Relaxed structures from a DFT study of these cases:
- the reaction MoO2Cl* + H2 → MoHOCl(OH)* on amorphous Ta2O5 with 4.7 OH per nm², carrying the product of O-H* + MoO2Cl2 → O-MoO2Cl* + HCl
- the reaction MoO2Cl* + H2 → MoHO2* + HCl on amorphous Ta2O5 with 4.7 OH per nm², carrying the product of O-H* + MoO2Cl2 → O-MoO2Cl* + HCl
- H2 adsorbed on amorphous Ta2O5 with 4.7 OH per nm², carrying the product of O-H* + MoO2Cl2 → O-MoO2Cl* + HCl

They can include metastable forms and reference structures, such as a clean host or a free molecule. Learned potentials proposed many of the starting structures, and made any amorphous part.

A slab (ClH13MoO68Ta24), relaxed in r2SCAN+rVV10 with the first 49 atoms held:
107
Lattice="11.1278 0 0 -0.443 11.4116 0 0 0 30" pbc="T T F"
H 3.724 9.519 6
H 2.882 7.387 6.176
O 2.842 9.295 6.318
O 2.924 6.495 6.567
H 0.595 9.244 6.573
H 1.854 0.684 7.546
O 0.745 9.534 7.479
H 6.773 5.905 7.679
O 9.882 7.999 7.74
O 7.698 6.181 7.752
O 4.599 10.291 7.785
O 2.536 0.328 8.125
O 4.84 5.154 8.054
Ta 2.679 9.712 8.248
Ta 3.183 6.081 8.387
O 7.596 0.341 8.471
O 9.711 10.951 8.577
H 5.228 4.593 8.747
O 1.61 5.16 8.701
O 10.525 2.332 8.774
O 10.202 5.142 8.752
Ta 9.133 6.652 8.841
O 3.209 7.957 8.753
Ta 5.841 0.005 9.033
O 1.934 2.64 8.963
Ta 10.502 9.309 9.037
O 4.866 1.625 9.154
Ta 9.224 1.087 9.33
Ta 0.371 3.85 9.551
O 7.918 2.576 9.663
O 1.227 9.525 9.707
Ta 3.028 1.444 9.814
O 8.508 8.423 9.819
O 3.427 10.754 9.916
O -0.254 7.551 10.129
O 3.652 5.793 10.381
O 8.093 5.995 10.474
O 5.946 4.169 10.618
O 5.814 10.594 10.649
Ta 7.89 4.029 10.814
O 9.86 3.814 10.904
O 9.649 0.663 11.041
O 5.704 8.032 10.97
O 10.435 9.963 11.014
O 1.763 1.004 11.234
O 3.557 2.826 11.165
O 1.224 3.877 11.188
Ta 7.494 7.897 11.373
O 2.809 8.551 11.393
Ta 0.803 8.456 11.55
Ta 4.332 4.617 11.551
Ta 4.371 9.512 11.592
Ta 0.224 0.011 12.222
O -0.056 2.035 12.546
O 1.339 6.781 12.459
O 7.718 9.386 12.481
O 8 3.523 12.587
O 3.809 11.173 12.555
Ta 1.931 2.716 12.706
O 1.025 10.008 12.684
O 10.311 8.064 12.779
O 2.921 4.611 12.935
O 5.377 5.544 12.864
Ta 10.029 3.596 12.999
O 9.975 5.436 12.964
O 7.719 6.827 12.999
O 4.771 8.883 13.333
O 1.613 0.871 13.748
O 9.732 11.088 13.7
O 3.511 2.318 13.756
O 0.792 3.918 13.829
Ta 1.749 5.86 14.009
Ta 3.465 0.363 14.105
Ta 9.657 6.978 14.123
Ta 8.208 10.167 14.188
O 6.785 11.376 14.203
Ta 6.509 5.927 14.321
O 2.939 7.097 14.683
O 9.402 3.163 14.755
O 0.157 6.514 14.972
O 8.688 8.46 14.956
O 2.854 10.042 14.989
O 8.325 5.664 15.146
O 6.283 4.227 15.174
Ta 4.132 8.646 15.157
H 3.051 3.752 15.267
O 5.607 7.129 15.321
O 4.79 0.806 15.449
O 2.663 4.569 15.625
Ta 7.969 3.679 15.876
O 5.455 9.766 15.874
Ta 6.485 0.219 16.059
O 7.364 1.961 16.235
O 8.016 10.697 16.18
H 3.316 4.906 16.286
H 8.222 10.05 16.863
O 3.771 8.091 17.098
O 4.437 5.315 17.462
O 8.459 4.229 17.598
O 6.301 0.067 17.94
H 8.381 5.114 17.972
Mo 4.724 6.897 18.057
Cl 6.975 7.356 18.23
H 5.672 10.754 18.539
O 4.133 6.95 19.628
H 5.509 10.819 24.057
H 5.995 10.28 24.205

A slab (ClH13MoO68Ta24), relaxed in r2SCAN+rVV10 with the first 49 atoms held:
107
Lattice="11.1278 0 0 -0.443 11.4116 0 0 0 30" pbc="T T F"
H 3.724 9.519 6
H 2.882 7.387 6.176
O 2.842 9.295 6.318
O 2.924 6.495 6.567
H 0.595 9.244 6.573
H 1.854 0.684 7.546
O 0.745 9.534 7.479
H 6.773 5.905 7.679
O 9.882 7.999 7.74
O 7.698 6.181 7.752
O 4.599 10.291 7.785
O 2.536 0.328 8.125
O 4.84 5.154 8.054
Ta 2.679 9.712 8.248
Ta 3.183 6.081 8.387
O 7.596 0.341 8.471
O 9.711 10.951 8.577
H 5.228 4.593 8.747
O 1.61 5.16 8.701
O 10.525 2.332 8.774
O 10.202 5.142 8.752
Ta 9.133 6.652 8.841
O 3.209 7.957 8.753
Ta 5.841 0.005 9.033
O 1.934 2.64 8.963
Ta 10.502 9.309 9.037
O 4.866 1.625 9.154
Ta 9.224 1.087 9.33
Ta 0.371 3.85 9.551
O 7.918 2.576 9.663
O 1.227 9.525 9.707
Ta 3.028 1.444 9.814
O 8.508 8.423 9.819
O 3.427 10.754 9.916
O -0.254 7.551 10.129
O 3.652 5.793 10.381
O 8.093 5.995 10.474
O 5.946 4.169 10.618
O 5.814 10.594 10.649
Ta 7.89 4.029 10.814
O 9.86 3.814 10.904
O 9.649 0.663 11.041
O 5.704 8.032 10.97
O 10.435 9.963 11.014
O 1.763 1.004 11.234
O 3.557 2.826 11.165
O 1.224 3.877 11.188
Ta 7.494 7.897 11.373
O 2.809 8.551 11.393
Ta 0.803 8.456 11.55
Ta 4.333 4.617 11.551
Ta 4.371 9.512 11.591
Ta 0.224 0.011 12.222
O -0.056 2.034 12.546
O 1.339 6.78 12.458
O 7.718 9.386 12.481
O 8 3.524 12.588
O 3.81 11.172 12.555
Ta 1.932 2.716 12.706
O 1.025 10.007 12.684
O 10.312 8.065 12.78
O 2.922 4.61 12.935
O 5.376 5.546 12.863
Ta 10.03 3.596 12.999
O 9.976 5.436 12.963
O 7.72 6.828 12.999
O 4.771 8.882 13.332
O 1.613 0.87 13.748
O 9.732 11.087 13.701
O 3.512 2.318 13.756
O 0.793 3.917 13.828
Ta 1.749 5.86 14.008
Ta 3.465 0.362 14.105
Ta 9.658 6.978 14.123
Ta 8.208 10.165 14.189
O 6.784 11.373 14.206
Ta 6.508 5.928 14.321
O 2.938 7.096 14.683
O 9.404 3.164 14.754
O 0.158 6.513 14.972
O 8.687 8.459 14.957
O 2.854 10.041 14.988
O 8.325 5.664 15.145
O 6.281 4.229 15.173
Ta 4.132 8.645 15.155
H 3.054 3.752 15.265
O 5.605 7.128 15.322
O 4.787 0.804 15.452
O 2.663 4.568 15.624
Ta 7.968 3.679 15.872
O 5.455 9.762 15.872
Ta 6.483 0.217 16.059
O 7.362 1.961 16.224
O 8.017 10.695 16.182
H 3.314 4.906 16.286
H 8.224 10.046 16.861
O 3.766 8.09 17.097
O 4.433 5.317 17.468
O 8.456 4.219 17.598
O 6.302 0.069 17.938
H 8.389 5.103 17.975
Mo 4.72 6.901 18.058
Cl 6.969 7.36 18.234
H 5.751 10.775 18.576
O 4.128 6.958 19.631
H 5.947 7.092 21.566
H 6.574 7.084 21.965

A slab (ClH11MoO68Ta24), relaxed in r2SCAN+rVV10 with the first 49 atoms held:
105
Lattice="11.1278 0 0 -0.443 11.4116 0 0 0 30" pbc="T T F"
H 3.724 9.519 6
H 2.882 7.387 6.176
O 2.842 9.295 6.318
O 2.924 6.495 6.567
H 0.595 9.244 6.573
H 1.854 0.684 7.546
O 0.745 9.534 7.479
H 6.773 5.905 7.679
O 9.882 7.999 7.74
O 7.698 6.181 7.752
O 4.599 10.292 7.785
O 2.536 0.328 8.125
O 4.84 5.154 8.054
Ta 2.679 9.712 8.248
Ta 3.183 6.081 8.387
O 7.596 0.341 8.471
O 9.711 10.951 8.577
H 5.228 4.592 8.747
O 1.61 5.16 8.701
O 10.525 2.332 8.774
O 10.202 5.142 8.752
Ta 9.133 6.652 8.841
O 3.209 7.957 8.753
Ta 5.841 0.005 9.033
O 1.934 2.64 8.963
Ta 10.502 9.309 9.037
O 4.866 1.625 9.154
Ta 9.224 1.087 9.33
Ta 0.372 3.85 9.551
O 7.918 2.576 9.663
O 1.227 9.526 9.707
Ta 3.028 1.444 9.814
O 8.508 8.423 9.819
O 3.427 10.754 9.916
O -0.254 7.551 10.128
O 3.652 5.792 10.381
O 8.093 5.994 10.474
O 5.946 4.169 10.618
O 5.814 10.594 10.649
Ta 7.89 4.029 10.814
O 9.86 3.814 10.904
O 9.649 0.663 11.041
O 5.704 8.032 10.97
O 10.435 9.963 11.014
O 1.763 1.004 11.234
O 3.557 2.826 11.165
O 1.224 3.877 11.188
Ta 7.494 7.897 11.373
O 2.809 8.551 11.393
Ta 0.802 8.463 11.545
Ta 4.333 4.619 11.557
Ta 4.374 9.505 11.591
Ta 0.217 0.016 12.222
O 1.324 6.786 12.441
O -0.048 2.037 12.537
O 7.714 9.39 12.475
O 3.799 11.142 12.547
O 8.006 3.53 12.591
Ta 1.952 2.711 12.707
O 1.021 10.016 12.689
O 10.294 8.069 12.763
O 5.375 5.557 12.859
Ta 10.039 3.594 12.99
O 2.929 4.594 12.966
O 10.002 5.433 12.968
O 7.72 6.823 12.995
O 4.786 8.876 13.335
O 3.556 2.247 13.657
O 9.714 11.098 13.696
O 1.591 0.878 13.778
O 0.799 3.902 13.852
Ta 1.726 5.858 13.991
Ta 3.436 0.331 14.089
Ta 9.648 6.987 14.112
Ta 8.196 10.165 14.183
O 6.741 11.343 14.194
Ta 6.503 5.924 14.326
O 2.984 7.032 14.64
O 9.412 3.132 14.742
O 0.151 6.565 14.955
O 8.67 8.463 14.95
O 2.839 9.992 14.96
O 8.333 5.639 15.129
Ta 4.127 8.614 15.146
O 6.264 4.238 15.182
O 5.626 7.14 15.33
O 4.73 0.772 15.464
Ta 7.968 3.665 15.841
O 2.313 4.742 15.824
H 2.033 3.828 15.928
O 5.411 9.754 15.919
Ta 6.441 0.2 16.038
O 7.319 1.963 16.17
O 7.992 10.699 16.172
H 3.113 4.906 16.389
H 8.2 10.052 16.853
O 3.67 8.058 17.067
O 4.319 5.281 17.434
O 8.46 4.164 17.584
O 6.328 0.103 17.939
Mo 4.523 6.854 18.099
H 8.282 3.698 18.404
Cl 6.716 7.386 18.429
H 5.756 10.753 18.506
O 3.78 6.864 19.608

A slab (H12MoO68Ta24), relaxed in r2SCAN+rVV10 with the first 49 atoms held:
105
Lattice="11.1278 0 0 -0.443 11.4116 0 0 0 30" pbc="T T F"
H 3.724 9.519 6
H 2.882 7.387 6.176
O 2.842 9.295 6.318
O 2.924 6.495 6.567
H 0.595 9.244 6.573
H 1.854 0.684 7.546
O 0.745 9.534 7.479
H 6.773 5.905 7.679
O 9.882 7.999 7.74
O 7.698 6.181 7.752
O 4.599 10.292 7.785
O 2.536 0.328 8.125
O 4.84 5.154 8.054
Ta 2.679 9.712 8.248
Ta 3.183 6.081 8.387
O 7.596 0.341 8.471
O 9.711 10.951 8.577
H 5.228 4.592 8.747
O 1.61 5.16 8.701
O 10.525 2.332 8.774
O 10.202 5.142 8.752
Ta 9.133 6.652 8.841
O 3.209 7.957 8.753
Ta 5.841 0.005 9.033
O 1.934 2.64 8.963
Ta 10.502 9.309 9.037
O 4.866 1.625 9.154
Ta 9.224 1.087 9.33
Ta 0.372 3.85 9.551
O 7.918 2.576 9.663
O 1.227 9.526 9.707
Ta 3.028 1.444 9.814
O 8.508 8.423 9.819
O 3.427 10.754 9.916
O -0.254 7.551 10.128
O 3.652 5.792 10.381
O 8.093 5.994 10.474
O 5.946 4.169 10.618
O 5.814 10.594 10.649
Ta 7.89 4.029 10.814
O 9.86 3.814 10.904
O 9.649 0.663 11.041
O 5.704 8.032 10.97
O 10.435 9.963 11.014
O 1.763 1.004 11.234
O 3.557 2.826 11.165
O 1.224 3.877 11.188
Ta 7.494 7.897 11.373
O 2.809 8.551 11.393
Ta 0.803 8.463 11.543
Ta 4.333 4.62 11.557
Ta 4.379 9.497 11.602
Ta 0.219 0.015 12.22
O 1.314 6.781 12.432
O -0.047 2.037 12.536
O 7.712 9.394 12.471
O 8.007 3.525 12.589
O 3.802 11.138 12.554
Ta 1.952 2.713 12.707
O 1.022 10.015 12.69
O 10.287 8.073 12.761
O 5.369 5.57 12.857
Ta 10.039 3.596 12.986
O 2.928 4.595 12.966
O 9.989 5.435 12.972
O 7.71 6.828 13
O 4.789 8.854 13.338
O 3.562 2.249 13.652
O 9.721 11.096 13.694
O 1.595 0.881 13.778
O 0.795 3.906 13.846
Ta 1.723 5.863 13.989
Ta 3.44 0.341 14.089
Ta 9.642 6.995 14.112
Ta 8.195 10.176 14.175
O 6.762 11.377 14.184
Ta 6.497 5.921 14.328
O 2.98 7.046 14.618
O 9.418 3.134 14.744
O 0.147 6.573 14.95
O 8.663 8.471 14.949
O 2.835 10.004 14.983
O 6.275 4.215 15.135
O 8.322 5.646 15.133
Ta 4.11 8.626 15.164
O 5.601 7.089 15.389
O 4.741 0.78 15.458
Ta 7.972 3.664 15.834
O 2.292 4.756 15.821
H 1.959 3.862 15.941
O 5.449 9.759 15.87
Ta 6.449 0.205 16.031
O 7.328 1.966 16.183
O 8.009 10.724 16.164
H 3.12 4.875 16.372
H 8.236 10.087 16.847
O 3.752 8.039 17.05
O 4.361 5.149 17.336
O 8.453 4.179 17.578
Mo 4.77 6.743 17.846
O 6.304 0.101 17.928
H 6.485 6.91 17.862
H 8.27 3.708 18.395
H 5.654 10.786 18.518
O 4.505 6.84 19.505

A slab (H12MoO68Ta24), relaxed in r2SCAN+rVV10 with the first 49 atoms held:
105
Lattice="11.1278 0 0 -0.443 11.4116 0 0 0 30" pbc="T T F"
H 3.724 9.519 6
H 2.882 7.387 6.176
O 2.842 9.295 6.318
O 2.924 6.495 6.567
H 0.595 9.244 6.573
H 1.854 0.684 7.546
O 0.745 9.534 7.479
H 6.773 5.905 7.679
O 9.882 7.999 7.74
O 7.698 6.181 7.752
O 4.599 10.292 7.785
O 2.536 0.328 8.125
O 4.84 5.154 8.054
Ta 2.679 9.712 8.248
Ta 3.183 6.081 8.387
O 7.596 0.341 8.471
O 9.711 10.951 8.577
H 5.228 4.592 8.747
O 1.61 5.16 8.701
O 10.525 2.332 8.774
O 10.202 5.142 8.752
Ta 9.133 6.652 8.841
O 3.209 7.957 8.753
Ta 5.841 0.005 9.033
O 1.934 2.64 8.963
Ta 10.502 9.309 9.037
O 4.866 1.625 9.154
Ta 9.224 1.087 9.33
Ta 0.372 3.85 9.551
O 7.918 2.576 9.663
O 1.227 9.526 9.707
Ta 3.028 1.444 9.814
O 8.508 8.423 9.819
O 3.427 10.754 9.916
O -0.254 7.551 10.128
O 3.652 5.792 10.381
O 8.093 5.994 10.474
O 5.946 4.169 10.618
O 5.814 10.594 10.649
Ta 7.89 4.029 10.814
O 9.86 3.814 10.904
O 9.649 0.663 11.041
O 5.704 8.032 10.97
O 10.435 9.963 11.014
O 1.763 1.004 11.234
O 3.557 2.826 11.165
O 1.224 3.877 11.188
Ta 7.494 7.897 11.373
O 2.809 8.551 11.393
Ta 0.803 8.469 11.543
Ta 4.335 4.618 11.557
Ta 4.373 9.508 11.597
Ta 0.213 0.015 12.224
O 1.322 6.792 12.44
O -0.049 2.033 12.532
O 7.723 9.389 12.471
O 3.801 11.152 12.532
O 8.007 3.531 12.591
Ta 1.96 2.699 12.706
O 1.019 10.018 12.688
O 10.291 8.072 12.765
O 5.376 5.553 12.863
Ta 10.044 3.592 12.981
O 2.937 4.589 12.981
O 10.008 5.433 12.973
O 7.717 6.82 12.994
O 4.774 8.89 13.348
O 3.562 2.243 13.644
O 9.707 11.101 13.695
O 1.59 0.876 13.774
O 0.799 3.895 13.841
Ta 1.733 5.852 13.978
Ta 3.435 0.321 14.083
Ta 9.656 6.987 14.114
Ta 8.201 10.149 14.188
O 6.702 11.274 14.204
Ta 6.501 5.931 14.33
O 2.997 7 14.65
O 9.415 3.123 14.734
O 2.858 9.984 14.905
O 0.161 6.581 14.954
O 8.659 8.452 14.952
O 8.334 5.631 15.125
O 6.256 4.251 15.2
Ta 4.146 8.591 15.17
O 5.632 7.161 15.325
O 4.732 0.757 15.463
Ta 7.965 3.653 15.824
H 1.55 3.963 15.929
O 2.104 4.752 15.912
Ta 6.434 0.184 16.043
O 5.375 9.733 16.019
O 7.311 1.951 16.144
O 8.001 10.716 16.166
H 1.899 5.261 16.742
H 8.299 10.134 16.871
O 3.311 8.227 17.008
O 0.467 8.822 17.329
O 8.461 4.135 17.575
Mo 1.782 7.926 17.902
O 6.346 0.143 17.958
O 1.408 6.249 17.953
H 8.362 3.591 18.361
H 5.689 10.785 18.488
H 1.993 8.431 19.532

A slab (ClH13MoO68Ta24), relaxed in r2SCAN+rVV10 with the first 49 atoms held:
107
Lattice="11.1278 0 0 -0.443 11.4116 0 0 0 30" pbc="T T F"
H 3.724 9.519 6
H 2.882 7.387 6.176
O 2.842 9.295 6.318
O 2.924 6.495 6.567
H 0.595 9.244 6.573
H 1.854 0.684 7.546
O 0.745 9.534 7.479
H 6.773 5.905 7.679
O 9.882 7.999 7.74
O 7.698 6.181 7.752
O 4.599 10.291 7.785
O 2.536 0.328 8.125
O 4.84 5.154 8.054
Ta 2.679 9.712 8.248
Ta 3.183 6.081 8.387
O 7.596 0.341 8.471
O 9.711 10.951 8.577
H 5.228 4.593 8.747
O 1.61 5.16 8.701
O 10.525 2.332 8.774
O 10.202 5.142 8.752
Ta 9.133 6.652 8.841
O 3.209 7.957 8.753
Ta 5.841 0.005 9.033
O 1.934 2.64 8.963
Ta 10.502 9.309 9.037
O 4.866 1.625 9.154
Ta 9.224 1.087 9.33
Ta 0.371 3.85 9.551
O 7.918 2.576 9.663
O 1.227 9.525 9.707
Ta 3.028 1.444 9.814
O 8.508 8.423 9.819
O 3.427 10.754 9.916
O -0.254 7.551 10.129
O 3.652 5.793 10.381
O 8.093 5.995 10.474
O 5.946 4.169 10.618
O 5.814 10.594 10.649
Ta 7.89 4.029 10.814
O 9.86 3.814 10.904
O 9.649 0.663 11.041
O 5.704 8.032 10.97
O 10.435 9.963 11.014
O 1.763 1.004 11.234
O 3.557 2.826 11.165
O 1.224 3.877 11.188
Ta 7.494 7.897 11.373
O 2.809 8.551 11.393
Ta 4.334 4.619 11.552
Ta 0.801 8.456 11.55
Ta 4.371 9.511 11.594
Ta 0.223 0.013 12.221
O -0.055 2.035 12.542
O 1.337 6.774 12.453
O 7.711 9.388 12.485
O 8 3.525 12.588
O 3.807 11.17 12.554
Ta 1.934 2.713 12.703
O 1.027 10.01 12.681
O 10.313 8.063 12.779
O 2.924 4.605 12.937
O 5.377 5.556 12.857
Ta 10.03 3.595 12.999
O 9.981 5.436 12.96
O 7.722 6.826 12.995
O 4.773 8.887 13.34
O 1.606 0.871 13.749
O 3.514 2.307 13.75
O 9.74 11.085 13.707
O 0.796 3.914 13.83
Ta 1.737 5.849 14.001
Ta 3.455 0.354 14.103
Ta 9.653 6.976 14.123
O 7.255 0 14.211
Ta 8.209 10.173 14.187
Ta 6.509 5.929 14.32
O 9.409 3.164 14.75
O 2.934 7.09 14.67
O 8.687 8.457 14.949
O 0.156 6.509 14.971
O 2.841 10.028 14.98
O 8.321 5.663 15.141
O 6.27 4.223 15.154
Ta 4.105 8.624 15.152
H 3.054 3.758 15.279
O 5.604 7.133 15.317
O 4.77 0.787 15.456
O 2.664 4.577 15.631
Ta 7.95 3.653 15.856
O 5.432 9.758 15.899
Ta 6.46 0.173 16.058
O 7.371 1.941 16.2
O 7.993 10.649 16.191
H 3.316 4.919 16.289
H 8.151 9.951 16.837
O 3.754 8.072 17.081
O 4.453 5.324 17.472
O 8.403 4.196 17.596
H 8.357 5.102 17.923
O 6.334 0.148 17.951
Mo 4.742 6.911 18.052
Cl 7.001 7.328 18.205
H 6.8 0.624 18.64
O 4.16 6.964 19.625
H 5.724 10.474 24.121
H 5.064 10.812 24.097

A slab (ClH13MoO68Ta24), relaxed in r2SCAN+rVV10 with the first 49 atoms held:
107
Lattice="11.1278 0 0 -0.443 11.4116 0 0 0 30" pbc="T T F"
H 3.724 9.519 6
H 2.882 7.387 6.176
O 2.842 9.295 6.318
O 2.924 6.495 6.567
H 0.595 9.244 6.573
H 1.854 0.684 7.546
O 0.745 9.534 7.479
H 6.773 5.905 7.679
O 9.882 7.999 7.74
O 7.698 6.181 7.752
O 4.599 10.291 7.785
O 2.536 0.328 8.125
O 4.84 5.154 8.054
Ta 2.679 9.712 8.248
Ta 3.183 6.081 8.387
O 7.596 0.341 8.471
O 9.711 10.951 8.577
H 5.228 4.593 8.747
O 1.61 5.16 8.701
O 10.525 2.332 8.774
O 10.202 5.142 8.752
Ta 9.133 6.652 8.841
O 3.209 7.957 8.753
Ta 5.841 0.005 9.033
O 1.934 2.64 8.963
Ta 10.502 9.309 9.037
O 4.866 1.625 9.154
Ta 9.224 1.087 9.33
Ta 0.371 3.85 9.551
O 7.918 2.576 9.663
O 1.227 9.525 9.707
Ta 3.028 1.444 9.814
O 8.508 8.423 9.819
O 3.427 10.754 9.916
O -0.254 7.551 10.129
O 3.652 5.793 10.381
O 8.093 5.995 10.474
O 5.946 4.169 10.618
O 5.814 10.594 10.649
Ta 7.89 4.029 10.814
O 9.86 3.814 10.904
O 9.649 0.663 11.041
O 5.704 8.032 10.97
O 10.435 9.963 11.014
O 1.763 1.004 11.234
O 3.557 2.826 11.165
O 1.224 3.877 11.188
Ta 7.494 7.897 11.373
O 2.809 8.551 11.393
Ta 0.807 8.466 11.54
Ta 4.335 4.615 11.55
Ta 4.372 9.516 11.596
Ta 0.223 0.011 12.226
O 1.319 6.765 12.417
O -0.052 2.034 12.548
O 7.721 9.383 12.484
O 8.002 3.527 12.588
O 3.813 11.184 12.553
Ta 1.94 2.71 12.711
O 1.021 10.007 12.687
O 10.312 8.067 12.779
O 2.923 4.604 12.935
O 5.384 5.525 12.872
Ta 10.033 3.592 12.994
O 9.991 5.431 12.969
O 7.728 6.822 12.998
O 4.773 8.895 13.327
O 1.618 0.868 13.747
O 9.724 11.09 13.7
O 3.513 2.322 13.767
O 0.8 3.91 13.841
Ta 1.732 5.863 13.965
Ta 3.471 0.356 14.112
Ta 9.66 6.981 14.119
Ta 8.205 10.16 14.195
O 6.767 11.347 14.218
Ta 6.515 5.926 14.326
O 2.958 7.07 14.606
O 9.39 3.141 14.742
O 0.165 6.525 14.966
O 8.686 8.453 14.962
O 2.851 10.03 14.959
O 6.272 4.245 15.216
O 8.335 5.651 15.152
Ta 4.129 8.627 15.157
H 3.141 3.806 15.303
O 5.611 7.139 15.299
O 4.775 0.794 15.476
O 2.711 4.605 15.66
Ta 7.976 3.667 15.875
O 5.429 9.745 15.888
Ta 6.478 0.205 16.081
O 7.337 1.964 16.241
H 3.39 5.066 16.173
O 8.017 10.699 16.183
H 8.244 10.084 16.888
O 3.561 8.068 17.029
O 8.529 4.166 17.594
O 5.889 11.391 17.943
H 8.673 5.041 17.963
Cl 5.15 5.45 18.329
H 5.867 10.563 18.45
Mo 4.439 7.615 18.545
O 5.743 8.68 18.816
O 3.381 7.738 19.847
H -0.256 7.539 22.369
H -0.018 6.852 22.514

A slab (ClH11MoO68Ta24), relaxed in r2SCAN+rVV10 with the first 49 atoms held:
105
Lattice="11.1278 0 0 -0.443 11.4116 0 0 0 30" pbc="T T F"
H 3.724 9.519 6
H 2.882 7.387 6.176
O 2.842 9.295 6.318
O 2.924 6.495 6.567
H 0.595 9.244 6.573
H 1.854 0.684 7.546
O 0.745 9.534 7.479
H 6.773 5.905 7.679
O 9.882 7.999 7.74
O 7.698 6.181 7.752
O 4.599 10.292 7.785
O 2.536 0.328 8.125
O 4.84 5.154 8.054
Ta 2.679 9.712 8.248
Ta 3.183 6.081 8.387
O 7.596 0.341 8.471
O 9.711 10.951 8.577
H 5.228 4.592 8.747
O 1.61 5.16 8.701
O 10.525 2.332 8.774
O 10.202 5.142 8.752
Ta 9.133 6.652 8.841
O 3.209 7.957 8.753
Ta 5.841 0.005 9.033
O 1.934 2.64 8.963
Ta 10.502 9.309 9.037
O 4.866 1.625 9.154
Ta 9.224 1.087 9.33
Ta 0.372 3.85 9.551
O 7.918 2.576 9.663
O 1.227 9.526 9.707
Ta 3.028 1.444 9.814
O 8.508 8.423 9.819
O 3.427 10.754 9.916
O -0.254 7.551 10.128
O 3.652 5.792 10.381
O 8.093 5.994 10.474
O 5.946 4.169 10.618
O 5.814 10.594 10.649
Ta 7.89 4.029 10.814
O 9.86 3.814 10.904
O 9.649 0.663 11.041
O 5.704 8.032 10.97
O 10.435 9.963 11.014
O 1.763 1.004 11.234
O 3.557 2.826 11.165
O 1.224 3.877 11.188
Ta 7.494 7.897 11.373
O 2.809 8.551 11.393
Ta 0.803 8.456 11.549
Ta 4.333 4.617 11.552
Ta 4.371 9.512 11.592
Ta 0.225 0.011 12.221
O -0.055 2.034 12.546
O 1.338 6.779 12.457
O 7.716 9.387 12.482
O 8 3.524 12.588
O 3.811 11.173 12.556
Ta 1.933 2.716 12.706
O 1.024 10.007 12.684
O 10.311 8.064 12.779
O 2.921 4.61 12.935
O 5.377 5.546 12.863
Ta 10.03 3.595 12.998
O 9.977 5.435 12.964
O 7.72 6.827 12.998
O 4.772 8.882 13.331
O 1.615 0.871 13.748
O 9.734 11.086 13.701
O 3.514 2.318 13.756
O 0.793 3.917 13.829
Ta 1.748 5.86 14.007
Ta 3.467 0.363 14.106
Ta 9.657 6.978 14.123
Ta 8.209 10.166 14.188
O 6.788 11.378 14.208
Ta 6.509 5.928 14.321
O 2.94 7.096 14.679
O 9.402 3.162 14.753
O 0.158 6.514 14.971
O 8.689 8.46 14.956
O 2.855 10.042 14.988
O 8.326 5.665 15.144
O 6.283 4.227 15.172
Ta 4.131 8.644 15.154
H 3.052 3.754 15.269
O 5.606 7.127 15.324
O 4.789 0.805 15.454
O 2.663 4.571 15.627
Ta 7.968 3.676 15.873
O 5.457 9.763 15.869
Ta 6.486 0.215 16.062
O 7.361 1.962 16.236
O 8.018 10.692 16.182
H 3.316 4.908 16.287
H 8.223 10.043 16.861
O 3.767 8.09 17.093
O 4.44 5.318 17.466
O 8.462 4.231 17.593
O 6.311 0.059 17.941
H 8.395 5.121 17.957
Mo 4.728 6.903 18.053
Cl 6.979 7.364 18.225
H 5.736 10.76 18.57
O 4.14 6.96 19.626
